Relaxed surfaces of TaMo2W2 (I4/mmm)

Miller indices refer to the conventional cell with roughly a = 3.2 Å, c = 15.9 Å. A slab's termination, or an adsorbate's site, needn't be the most stable one. Unless it was free, the lattice is the bulk crystal's, which may come from another functional.

A (105) slab (12 Mo, 6 Ta and 12 W atoms), relaxed in r2SCAN:
30
Lattice="3.1783 0 0 -1.5892 11.2707 0 0 0 26.2426" pbc="T T F"
Mo 0 4.499 7.523
Ta 1.589 6.803 7.506
W 0 0.032 7.604
W 1.589 2.29 7.614
Mo 0 9.111 7.577
Mo 0 2.275 9.724
Ta 1.589 4.571 9.734
Mo 0 6.847 9.747
W 1.589 9.039 9.722
W 1.589 0.046 9.76
Mo 0 0.013 11.971
Ta 1.589 2.31 12.005
Mo 0 4.608 12.024
W 1.589 6.811 11.99
W 0 9.074 12.004
Ta 1.589 0.065 14.238
W 1.589 4.572 14.239
Mo 1.589 9.038 14.218
Mo 0 2.362 14.272
W 0 6.835 14.252
Mo 0 0.1 16.519
W 1.589 2.33 16.483
W 0 4.607 16.52
Mo 1.589 6.799 16.495
Ta 0 9.076 16.509
W 1.589 0.085 18.629
W 0 2.343 18.638
Mo 1.589 4.535 18.666
Ta 0 6.843 18.737
Mo 1.589 9.147 18.72

A (110) slab (12 Mo, 6 Ta and 12 W atoms), relaxed in r2SCAN:
30
Lattice="4.4948 0 0 -2.2474 7.9934 0 0 0 26.137" pbc="T T F"
Ta 0 0 7.467
Mo 2.247 1.678 7.499
Mo 0.001 6.315 7.499
W -0.001 3.189 7.578
W 2.248 4.804 7.578
Ta 2.247 0 9.662
Mo 0 1.638 9.689
W 2.247 3.184 9.705
W 0 4.81 9.705
Mo 2.247 6.355 9.689
Ta 0 0 11.947
Mo 2.248 1.643 11.944
Mo 0 6.35 11.944
W 0 3.185 11.954
W 2.248 4.809 11.954
Ta 2.247 0 14.19
Mo 0 1.643 14.193
W 2.247 3.185 14.183
W 0 4.809 14.183
Mo 2.247 6.35 14.193
Mo 2.247 1.638 16.448
W 0 3.184 16.432
W 2.248 4.81 16.432
Mo 0 6.355 16.448
Ta 0 0 16.475
Mo -0.001 1.678 18.638
W 2.247 3.189 18.559
W 0.001 4.804 18.559
Mo 2.248 6.315 18.638
Ta 2.247 0 18.67

A (103) slab (12 Mo, 6 Ta and 12 W atoms), relaxed in r2SCAN with the first 14 atoms held:
30
Lattice="3.1783 0 0 -1.5892 9.3072 0 0 0 30.6996" pbc="T T F"
Ta 1.589 2.795 11.811
Mo 0 0.564 12.331
W 0 7.739 12.909
W 1.589 5.53 13.443
Mo 0 3.398 14.021
Ta 1.589 1.167 14.541
Mo 1.589 8.243 15.061
W 0 6.111 15.639
W 1.589 3.902 16.172
Mo 0 1.77 16.751
Ta 0 8.846 17.27
Mo 1.589 6.615 17.79
W 0 4.483 18.369
W 1.589 2.274 18.902
W 1.589 1.504 7.662
W 1.589 8.831 8.078
Mo 0 6.708 8.599
Ta 1.589 4.471 9.044
Mo 0 2.227 9.595
W 1.589 0.041 10.223
W 1.589 7.145 10.711
Mo 0 5.023 11.264
Mo 0 0.125 19.497
Ta 0 7.205 20.016
Mo 1.589 4.995 20.505
W 0 2.838 21.108
W 1.589 0.587 21.594
Mo 1.589 7.791 22.169
Ta 0 5.525 22.709
Mo 1.589 3.416 23.065

A (001) slab (4 Mo, 2 Ta and 4 W atoms), relaxed in r2SCAN with the first 4 atoms held:
10
Lattice="3.1783 0 0 0 3.1783 0 0 0 29.237" pbc="T T F"
W 1.589 1.589 12.258
Mo 0 0 13.794
Ta 1.589 1.589 15.443
Mo 0 0 17.093
Ta 0 0 7.569
Mo 1.589 1.589 9.072
W 0 0 10.627
W 1.589 1.589 18.618
W 0 0 20.262
Mo 1.589 1.589 21.647

A (107) slab (24 Mo, 12 Ta and 24 W atoms), relaxed in r2SCAN:
60
Lattice="3.1783 0 0 0 27.3963 0 0 0 26.028" pbc="T T F"
Ta 0 0.19 7.632
Mo 1.589 2.291 7.941
Mo 0 16.098 8.013
W 1.589 18.106 8.301
W 0 4.42 8.363
W 1.589 6.679 8.716
W 0 20.328 8.669
Mo 1.589 22.517 8.9
Mo 0 8.851 8.958
Ta 0 24.77 9.23
Ta 1.589 11.128 9.321
Mo 0 13.365 9.717
Mo 1.589 27.089 9.719
W 1.589 15.531 10.026
W 0 1.868 10.099
W 1.589 4.101 10.486
W 0 17.786 10.469
Mo 0 6.313 10.795
Mo 1.589 19.99 10.76
Ta 0 22.253 11.113
Ta 1.589 8.574 11.167
Mo 0 10.813 11.548
Mo 1.589 24.505 11.497
W 1.589 12.979 11.88
W 0 26.682 11.898
W 1.589 1.519 12.332
W 0 15.198 12.275
Mo 1.589 17.377 12.615
Mo 0 3.693 12.659
Ta 1.589 5.959 13.031
Ta 0 19.649 12.997
Mo 0 8.231 13.413
Mo 1.589 21.915 13.369
W 0 24.089 13.696
W 1.589 10.41 13.753
W 0 12.63 14.148
W 1.589 26.323 14.13
Mo 0 1.103 14.531
Mo 1.589 14.795 14.48
Ta 1.589 3.355 14.915
Ta 0 17.035 14.861
Mo 1.589 19.295 15.233
Mo 0 5.618 15.268
W 0 21.507 15.542
W 1.589 7.822 15.559
W 1.589 23.74 15.929
W 0 10.077 16.002
Mo 1.589 12.243 16.311
Mo 0 25.916 16.309
Ta 0 14.48 16.707
Ta 1.589 0.838 16.798
Mo 0 3.091 17.128
Mo 1.589 16.757 17.07
W 0 18.929 17.312
W 1.589 5.281 17.359
W 0 7.502 17.727
W 1.589 21.188 17.665
Mo 1.589 9.51 18.014
Mo 0 23.317 18.087
Ta 1.589 25.418 18.396

A (112) slab (24 Mo, 12 Ta and 24 W atoms), relaxed in r2SCAN:
60
Lattice="4.4948 0 0 0 16.6066 0 0 0 27.8811" pbc="T T F"
Ta 0 0.151 7.656
Mo 2.247 1.718 8.003
Mo 2.247 10.086 8.049
W 0 3.093 8.477
W 0 11.418 8.514
W 2.247 4.646 8.878
W 2.247 12.957 8.88
Mo 0 6.089 9.169
Mo 0 14.407 9.169
Ta 2.247 15.989 9.473
Ta 2.247 7.709 9.571
Mo 0 9.265 10.015
Mo 0 0.977 10.065
W 2.247 2.469 10.496
W 2.247 10.766 10.477
W 0 4.035 10.941
W 0 12.316 10.942
Mo 2.247 5.529 11.322
Mo 2.247 13.809 11.332
Ta 0 7.105 11.736
Ta 0 15.388 11.763
Mo 2.247 0.369 12.217
Mo 2.247 8.674 12.194
W 0 10.153 12.638
W 0 1.85 12.661
W 2.247 3.421 13.102
W 2.247 11.716 13.096
Mo 0 4.909 13.497
Mo 0 13.202 13.52
Ta 2.247 6.482 13.932
Ta 2.247 14.778 13.949
Mo 0 8.058 14.361
Mo 0 16.351 14.384
W 2.247 1.233 14.779
W 2.247 9.544 14.785
W 0 2.804 15.221
W 0 11.107 15.243
Mo 2.247 4.285 15.664
Mo 2.247 12.586 15.687
Ta 0 5.873 16.118
Ta 0 14.155 16.145
Mo 2.247 7.451 16.549
Mo 2.247 15.731 16.559
W 0 0.619 16.941
W 0 8.944 16.939
W 2.247 2.185 17.385
W 2.247 10.494 17.404
Mo 0 3.676 17.816
Mo 0 11.995 17.866
Ta 2.247 13.551 18.311
Ta 2.247 5.271 18.408
Mo 0 6.853 18.712
Mo 0 15.172 18.712
W 2.247 0.007 19.004
W 2.247 8.303 19.001
W 0 1.561 19.405
W 0 9.842 19.367
Mo 2.247 11.174 19.832
Mo 2.247 2.936 19.878
Ta 0 4.502 20.226

A (215) slab (16 Mo, 8 Ta and 16 W atoms), relaxed in r2SCAN:
40
Lattice="7.1069 0 0 -3.5535 8.7477 0 0 0 24.0333" pbc="T T F"
Ta 1.351 1.064 7.602
Mo 3.536 2.963 7.583
Mo 2.798 7.992 7.633
W -1.493 4.619 7.688
W 0.652 6.351 7.701
Ta 5.681 1.718 8.719
Mo 0.695 3.502 8.741
W 2.838 5.189 8.783
W -2.156 6.97 8.792
Mo -0.016 8.666 8.775
Ta 2.861 2.319 10.033
Mo 0.723 0.534 10.062
Mo 4.993 4.1 10.068
W 0.026 5.813 10.095
W 2.153 7.585 10.067
Mo 4.981 1.098 11.348
Ta 0.007 2.892 11.345
Mo 2.137 4.679 11.35
W -0.706 8.153 11.344
W 4.271 6.383 11.365
Mo 2.127 1.673 12.683
Ta 4.257 3.459 12.688
Mo -0.717 5.254 12.685
W 1.416 6.946 12.69
W 3.547 8.716 12.668
W 4.238 0.539 13.938
Mo -0.729 2.251 13.965
Ta 1.403 4.033 14
Mo 3.542 5.817 13.971
W -1.442 7.514 13.967
W 2.867 8.129 15.241
W 1.426 1.163 15.25
Mo 3.569 2.849 15.292
Ta -1.417 4.633 15.314
Mo 0.726 6.433 15.259
W 3.612 0.001 16.333
W 5.757 1.733 16.345
Mo 0.729 3.388 16.45
Ta 2.913 5.288 16.432
Mo -2.087 7.107 16.4

A (1 1 10) slab (16 Mo, 8 Ta and 16 W atoms), relaxed in r2SCAN:
40
Lattice="4.4948 0 0 0 13.79 0 0 0 24.1022" pbc="T T F"
Mo 0 3.652 7.601
Ta 0 6.395 7.624
W 0 0.838 7.727
Mo 0 9.233 7.678
W 0 11.906 7.708
Mo 2.247 1.815 8.758
Ta 2.247 4.642 8.751
Mo 2.247 7.439 8.825
W 2.247 10.135 8.802
W 2.247 12.884 8.811
Mo 0 0.046 10.09
Ta 0 2.845 10.069
Mo 0 5.624 10.113
W 0 8.335 10.083
W 0 11.098 10.125
Ta 2.247 0.988 11.374
Mo 2.247 3.78 11.402
W 2.247 6.493 11.372
W 2.247 9.253 11.403
Mo 2.247 11.971 11.37
Mo 0 1.929 12.732
W 0 4.647 12.699
W 0 7.408 12.73
Mo 0 10.12 12.7
Ta 0 12.913 12.728
Mo 2.247 0.064 14.012
W 2.247 2.802 13.977
W 2.247 5.565 14.019
Mo 2.247 8.276 13.99
Ta 2.247 11.056 14.033
W 0 1.017 15.291
W 0 3.765 15.3
Mo 0 6.461 15.278
Mo 0 12.085 15.344
Ta 0 9.258 15.351
W 2.247 1.994 16.394
Mo 2.247 4.667 16.425
W 2.247 13.062 16.376
Ta 2.247 7.506 16.478
Mo 2.247 10.248 16.502
